Relaxed point defects in Cd3ZnTe4 (I-42m)

Each is one defect in a periodic cell, named by the atoms that it adds and removes. Nearby atoms may have rearranged, and its site needn't be the most stable one. Unless it was free, the lattice is the bulk crystal's, which may come from another functional.

Sb in place of one Te atom (Cd18SbTe23Zn6, charge +1), relaxed in r2SCAN+rVV10:
48
Lattice="3.2043 -9.6129 -6.395 3.2043 9.6129 -6.395 9.6129 -3.2043 6.395" pbc="T T T"
Cd 9.484 -0.051 -9.673
Cd 6.345 3.069 -9.651
Cd 6.517 -3.13 -9.638
Te 11.242 -1.538 -8.055
Te 5.421 -0.986 -8.092
Sb 7.496 1.084 -8.106
Te 4.873 4.838 -8.03
Te 7.905 -4.805 -7.855
Zn 6.414 -6.426 -6.414
Cd 9.677 -3.165 -6.395
Cd 3.236 3.274 -6.366
Zn 6.573 0.176 -5.855
Te 14.278 -1.479 -5.061
Te 4.912 7.876 -5.059
Te 7.888 -7.944 -4.851
Te 11.285 1.406 -4.878
Te 7.829 4.847 -4.875
Te 4.904 -4.935 -4.82
Te 11.343 -4.834 -4.828
Te 8.032 -1.594 -4.7
Te 4.808 1.614 -4.685
Cd 9.593 -6.372 -3.282
Cd 12.891 -3.093 -3.247
Cd 12.773 3.178 -3.225
Cd 6.381 -3.225 -3.149
Cd 3.176 -0.022 -3.107
Cd 9.646 -0.013 -3.047
Cd 6.389 3.24 -3.042
Te 11.117 -8.083 -1.652
Te 11.086 4.695 -1.585
Te 8.096 -4.76 -1.525
Te 4.757 -1.681 -1.515
Te 11.227 -1.693 -1.465
Te 1.652 1.691 -1.516
Te 8.1 1.694 -1.459
Zn 9.555 -9.617 -0.191
Zn 3.201 -3.27 -0.145
Cd 12.768 6.373 -0.067
Zn 9.613 -3.187 -0.032
Cd 6.402 0.011 0.043
Zn 9.631 3.222 0.047
Cd 12.506 -6.736 0.324
Cd 6.609 -6.228 0.315
Te 11.12 -4.697 1.549
Te 8.101 -1.697 1.52
Te 11.176 1.74 1.581
Cd 6.383 -3.231 3.132
Cd 9.663 -0.019 3.149

Sb in place of one Te atom (Cd18SbTe23Zn6, charge +3), relaxed in r2SCAN+rVV10:
48
Lattice="3.2043 -9.6129 -6.395 3.2043 9.6129 -6.395 9.6129 -3.2043 6.395" pbc="T T T"
Cd 6.519 -3.148 -9.64
Te 5.403 -0.989 -8.104
Sb 7.466 1.054 -8.121
Te 11.162 -1.504 -8.025
Te 4.915 4.772 -7.997
Te 7.912 -4.8 -7.86
Zn 6.409 -6.414 -6.459
Cd 9.651 -3.184 -6.361
Cd 3.227 3.254 -6.327
Zn 6.569 0.132 -5.862
Te 14.248 -1.494 -5.087
Te 4.895 7.865 -5.075
Te 7.902 -7.901 -4.872
Te 4.922 -4.917 -4.835
Te 11.357 -4.836 -4.826
Te 11.295 1.394 -4.848
Te 7.836 4.847 -4.847
Te 8.027 -1.602 -4.67
Te 4.83 1.605 -4.68
Cd 6.324 -9.651 -3.401
Cd 3.148 -6.526 -3.373
Cd 9.604 -6.352 -3.279
Cd 12.852 -3.075 -3.243
Cd 12.805 3.146 -3.211
Cd 6.366 -3.219 -3.127
Cd 3.189 -0.016 -3.112
Cd 9.646 -0.021 -3.032
Cd 6.397 3.232 -3.035
Te 11.114 -8.083 -1.658
Te 11.085 4.697 -1.597
Te 8.102 -4.748 -1.519
Te 4.749 -1.67 -1.489
Te 1.647 1.693 -1.517
Te 11.216 -1.692 -1.429
Te 8.103 1.695 -1.45
Zn 9.531 -9.584 -0.217
Zn 3.24 -3.296 -0.144
Zn 9.612 -3.199 -0.013
Cd 6.426 0.007 0.039
Zn 9.641 3.227 0.023
Cd 12.481 -6.736 0.322
Cd 6.674 -6.18 0.363
Te 8.093 -1.699 1.544
Te 11.116 -4.702 1.585
Te 11.169 1.754 1.586
Cd 6.357 -3.198 3.144
Cd 9.671 -0.015 3.138
Cd 9.559 -3.242 6.299

Sb in place of one Te atom (Cd18SbTe23Zn6, charge +2, atomic moments summing to 0.6 μB), relaxed in r2SCAN+rVV10:
48
Lattice="3.2043 -9.6129 -6.395 3.2043 9.6129 -6.395 9.6129 -3.2043 6.395" pbc="T T T"
Cd 6.346 3.097 -9.722
Cd 6.512 -3.144 -9.636
Te 5.408 -0.992 -8.088
Sb 7.468 1.056 -8.109
Te 11.207 -1.518 -8.029
Te 4.893 4.803 -8.003
Te 7.904 -4.804 -7.856
Zn 6.413 -6.427 -6.434
Cd 9.661 -3.183 -6.376
Cd 3.22 3.262 -6.341
Zn 6.57 0.159 -5.84
Te 14.266 -1.494 -5.067
Te 4.897 7.87 -5.061
Te 7.9 -7.923 -4.861
Te 11.286 1.4 -4.865
Te 7.831 4.845 -4.863
Te 4.919 -4.922 -4.831
Te 11.35 -4.838 -4.829
Te 8.035 -1.596 -4.688
Te 4.816 1.615 -4.68
Cd 6.319 -9.664 -3.352
Cd 9.602 -6.363 -3.277
Cd 12.869 -3.093 -3.244
Cd 12.785 3.164 -3.225
Cd 6.374 -3.214 -3.14
Cd 3.182 -0.023 -3.112
Cd 9.646 -0.015 -3.036
Cd 6.391 3.239 -3.035
Te 11.118 -8.085 -1.658
Te 11.085 4.697 -1.588
Te 8.101 -4.749 -1.532
Te 4.752 -1.676 -1.503
Te 11.224 -1.694 -1.452
Te 1.654 1.692 -1.521
Te 8.1 1.695 -1.458
Zn 9.555 -9.597 -0.194
Zn 3.222 -3.278 -0.139
Zn 9.612 -3.19 -0.027
Cd 6.414 0.008 0.035
Zn 9.631 3.221 0.036
Cd 12.49 -6.738 0.323
Cd 6.648 -6.195 0.334
Te 8.099 -1.694 1.526
Te 11.117 -4.697 1.561
Te 11.167 1.747 1.585
Cd 6.374 -3.216 3.129
Cd 9.665 -0.02 3.145
Cd 9.567 -3.236 6.31

Sb in place of one Te atom (Cd48SbTe63Zn16, charge -1), relaxed in r2SCAN+rVV10:
128
Lattice="0 -12.8172 -12.7899 -12.8172 0 -12.7899 12.8172 0 -12.7899" pbc="T T T"
Cd -0.004 -12.816 -38.327
Cd -3.171 -12.814 -35.174
Cd 3.129 -12.757 -35.109
Cd 0.06 -9.685 -35.106
Sb 1.515 -11.303 -33.497
Zn 0.048 -12.771 -32.024
Cd 3.136 -9.685 -32.042
Cd -3.165 -9.611 -31.965
Zn -0.002 -6.431 -31.974
Te -1.522 -11.315 -30.436
Te 4.891 -11.287 -30.442
Te 1.537 -7.925 -30.443
Cd -9.616 -12.814 -28.764
Cd -3.2 -12.806 -28.776
Cd -6.404 -9.607 -28.772
Cd 0 -9.609 -28.809
Cd 6.403 -9.626 -28.783
Cd -3.202 -6.41 -28.778
Cd 3.193 -6.413 -28.781
Cd -0.006 -3.209 -28.772
Te -4.73 -11.139 -27.109
Te 1.679 -11.139 -27.128
Te 8.084 -11.137 -27.115
Te -1.674 -8.09 -27.116
Te 4.732 -8.086 -27.116
Te 1.68 -4.733 -27.115
Cd -6.416 -12.808 -25.566
Cd 0.005 -12.815 -25.582
Zn -9.61 -9.611 -25.56
Zn -3.207 -9.607 -25.588
Zn 3.202 -9.616 -25.594
Zn 9.614 -9.623 -25.583
Cd -6.41 -6.412 -25.57
Cd -0.005 -6.404 -25.576
Cd 6.406 -6.411 -25.567
Zn 3.191 -3.202 -25.583
Te -1.687 -11.134 -24.053
Te 4.727 -11.131 -24.052
Te 11.129 -11.113 -24.05
Te 1.687 -8.092 -24.053
Te 8.099 -8.091 -24.053
Te 4.725 -4.718 -24.055
Te 1.699 -1.687 -24.054
Te -8.096 -11.152 -24.05
Te -4.726 -8.098 -24.043
Te -1.682 -4.72 -24.046
Cd -3.214 -12.816 -22.379
Cd -6.444 -9.616 -22.382
Cd -0.002 -9.611 -22.384
Cd 6.419 -9.615 -22.378
Cd -9.609 -6.448 -22.379
Cd -3.208 -6.404 -22.386
Cd 3.202 -6.398 -22.38
Cd 9.619 -6.415 -22.367
Cd -6.404 -3.208 -22.385
Cd -0.001 -3.168 -22.381
Cd 6.403 -3.201 -22.367
Te -4.897 -11.297 -20.718
Te 1.525 -11.293 -20.718
Te 7.949 -11.289 -20.717
Te -7.936 -7.939 -20.702
Te -1.528 -7.933 -20.717
Te 4.885 -7.931 -20.719
Te 11.294 -7.93 -20.734
Te -4.882 -4.883 -20.718
Te 1.525 -4.87 -20.719
Te 7.934 -4.885 -20.718
Te -1.535 -1.533 -20.702
Te 4.884 -1.527 -20.736
Zn 6.418 -12.814 -19.193
Cd -3.217 -9.617 -19.182
Cd 3.208 -9.61 -19.174
Zn -6.412 -6.415 -19.203
Zn 0.002 -6.401 -19.193
Zn 6.413 -6.406 -19.184
Cd -9.613 -3.216 -19.18
Cd -3.2 -3.198 -19.192
Cd 3.206 -3.172 -19.176
Cd 9.608 -3.21 -19.17
Zn 6.382 -0.007 -19.187
Te -1.522 -11.298 -17.654
Te 4.892 -11.301 -17.652
Te -4.893 -7.925 -17.652
Te 1.518 -7.926 -17.653
Te 7.933 -7.934 -17.659
Te -7.921 -4.896 -17.655
Te -1.521 -4.886 -17.655
Te 4.885 -4.887 -17.659
Te 11.3 -4.889 -17.657
Te -4.886 -1.52 -17.653
Te 7.928 -1.518 -17.658
Te 1.504 -1.525 -17.647
Cd 0.002 -9.616 -15.977
Cd -3.202 -6.41 -15.988
Cd 3.21 -6.405 -15.981
Cd -6.411 -3.202 -15.99
Cd 0.009 -3.204 -15.984
Cd 6.408 -3.202 -15.99
Cd 3.208 -0.003 -16.017
Cd 9.606 -0.006 -15.982
Te 1.679 -11.138 -14.31
Te -1.683 -8.085 -14.319
Te 4.728 -8.09 -14.322
Te -4.729 -4.729 -14.321
Te 1.678 -4.733 -14.316
Te 8.086 -4.732 -14.323
Te -8.086 -1.685 -14.32
Te -1.682 -1.683 -14.322
Te 4.728 -1.677 -14.324
Te 11.14 -1.676 -14.319
Cd 0.009 -6.417 -12.772
Zn -3.203 -3.203 -12.789
Zn 3.212 -3.21 -12.795
Zn 9.613 -3.204 -12.794
Cd 6.413 -0.005 -12.787
Te 1.669 -8.097 -11.259
Te -1.688 -4.728 -11.26
Te 4.723 -4.73 -11.252
Te -4.73 -1.689 -11.261
Te 1.686 -1.69 -11.261
Te 8.097 -1.682 -11.256
Cd 0.005 -3.217 -9.585
Cd 3.207 -0.002 -9.594
Te 1.528 -4.898 -7.925
Te -1.527 -1.53 -7.929
Te 4.886 -1.527 -7.927
Zn -0.002 -0.004 -6.397
Te 1.522 -1.523 -4.863

Sb in place of one Te atom (Cd48SbTe63Zn16, atomic moments summing to 0.6 μB), relaxed in r2SCAN+rVV10:
128
Lattice="0 -12.8172 -12.7899 -12.8172 0 -12.7899 12.8172 0 -12.7899" pbc="T T T"
Cd -3.195 -12.812 -35.172
Cd 3.155 -12.749 -35.143
Cd 0.044 -9.683 -35.144
Sb 1.491 -11.325 -33.525
Cd 3.165 -9.689 -31.984
Cd -3.184 -9.605 -31.971
Zn -0.007 -6.436 -31.985
Zn 0.029 -12.765 -31.944
Te 1.528 -7.942 -30.453
Te -1.545 -11.3 -30.415
Te 4.894 -11.31 -30.442
Cd -0.002 -9.61 -28.78
Cd 6.404 -9.611 -28.771
Cd 3.204 -6.416 -28.771
Te -4.735 -11.134 -27.108
Te 1.678 -11.141 -27.114
Te 8.079 -11.146 -27.119
Te -1.681 -8.087 -27.109
Te 4.73 -8.086 -27.106
Te 1.673 -4.736 -27.119
Zn -3.205 -9.613 -25.582
Zn 3.201 -9.618 -25.583
Zn 9.599 -9.614 -25.592
Cd -6.411 -6.411 -25.573
Cd -0.003 -6.411 -25.568
Cd 6.408 -6.406 -25.552
Zn 3.2 -3.21 -25.587
Cd -0.01 -0.008 -25.566
Te -8.084 -11.142 -24.073
Te 11.117 -11.125 -24.072
Te 1.691 -1.688 -24.06
Te -1.686 -11.135 -24.049
Te 4.724 -11.134 -24.048
Te -4.728 -8.094 -24.049
Te 1.684 -8.095 -24.05
Te 8.092 -8.094 -24.048
Te -1.684 -4.72 -24.046
Te 4.72 -4.722 -24.048
Cd -6.423 -9.621 -22.386
Cd -0.001 -9.614 -22.38
Cd 6.411 -9.615 -22.376
Cd -9.62 -6.429 -22.383
Cd -3.204 -6.412 -22.384
Cd 3.2 -6.406 -22.379
Cd 9.616 -6.415 -22.362
Cd 0.003 -3.189 -22.378
Cd 6.405 -3.203 -22.362
Te -4.893 -11.296 -20.719
Te 1.523 -11.295 -20.716
Te 7.938 -11.294 -20.714
Te -7.95 -7.955 -20.711
Te -1.53 -7.937 -20.716
Te 4.88 -7.935 -20.718
Te 11.296 -7.942 -20.74
Te -4.887 -4.888 -20.718
Te 1.521 -4.882 -20.716
Te 7.93 -4.89 -20.718
Te -1.507 -1.503 -20.706
Te 4.874 -1.523 -20.743
Cd -3.21 -9.624 -19.18
Cd 3.203 -9.613 -19.173
Zn -6.415 -6.42 -19.184
Zn -0.001 -6.409 -19.191
Zn 6.407 -6.409 -19.187
Cd -9.621 -3.209 -19.178
Cd -3.202 -3.2 -19.171
Cd 3.207 -3.185 -19.183
Cd 9.609 -3.214 -19.175
Zn 6.389 -0.02 -19.202
Te -1.521 -11.3 -17.655
Te 4.887 -11.301 -17.654
Te -4.888 -7.932 -17.655
Te 1.517 -7.929 -17.654
Te 7.929 -7.93 -17.661
Te -7.931 -4.895 -17.658
Te -1.524 -4.889 -17.656
Te 4.883 -4.887 -17.662
Te 11.299 -4.9 -17.662
Te -4.891 -1.525 -17.654
Te 7.924 -1.528 -17.662
Te 1.51 -1.536 -17.639
Cd -0.001 -9.615 -15.984
Cd 6.411 -9.61 -15.991
Cd -3.206 -6.408 -15.977
Cd 3.205 -6.404 -15.989
Cd 9.611 -6.412 -15.989
Cd -6.411 -3.209 -15.98
Cd -0.002 -3.212 -15.969
Cd 6.404 -3.207 -15.99
Cd 12.81 -3.213 -15.994
Cd -3.216 -0.007 -15.962
Cd 3.2 -0.012 -15.989
Cd 9.603 -0.008 -15.994
Te 1.676 -11.14 -14.32
Te -1.683 -8.089 -14.326
Te 4.73 -8.085 -14.332
Te -4.732 -4.731 -14.318
Te 1.68 -4.736 -14.318
Te 8.085 -4.732 -14.325
Te -8.09 -1.685 -14.326
Te -1.684 -1.688 -14.313
Te 4.727 -1.687 -14.319
Te 11.132 -1.687 -14.331
Zn 3.207 -9.608 -12.793
Cd -0.004 -6.41 -12.775
Zn -3.204 -3.211 -12.778
Zn 3.203 -3.209 -12.79
Zn 9.61 -3.208 -12.796
Cd -6.403 -0.009 -12.782
Cd 0.001 -0.001 -12.779
Cd 6.403 -0.005 -12.779
Te 1.674 -8.092 -11.274
Te -1.686 -4.729 -11.254
Te 4.722 -4.732 -11.255
Te -4.725 -1.692 -11.257
Te 1.683 -1.689 -11.257
Te 8.094 -1.688 -11.257
Cd 0.001 -3.213 -9.583
Cd 6.404 -3.205 -9.591
Cd -3.21 -0.002 -9.588
Cd 3.202 -0.002 -9.591
Te 1.526 -4.895 -7.926
Te -1.527 -1.53 -7.928
Te 4.882 -1.528 -7.926
Zn -0.003 -0.005 -6.398
Zn 6.409 0.001 -6.4
Te 1.519 -1.523 -4.864
Cd 3.2 0.001 -3.191
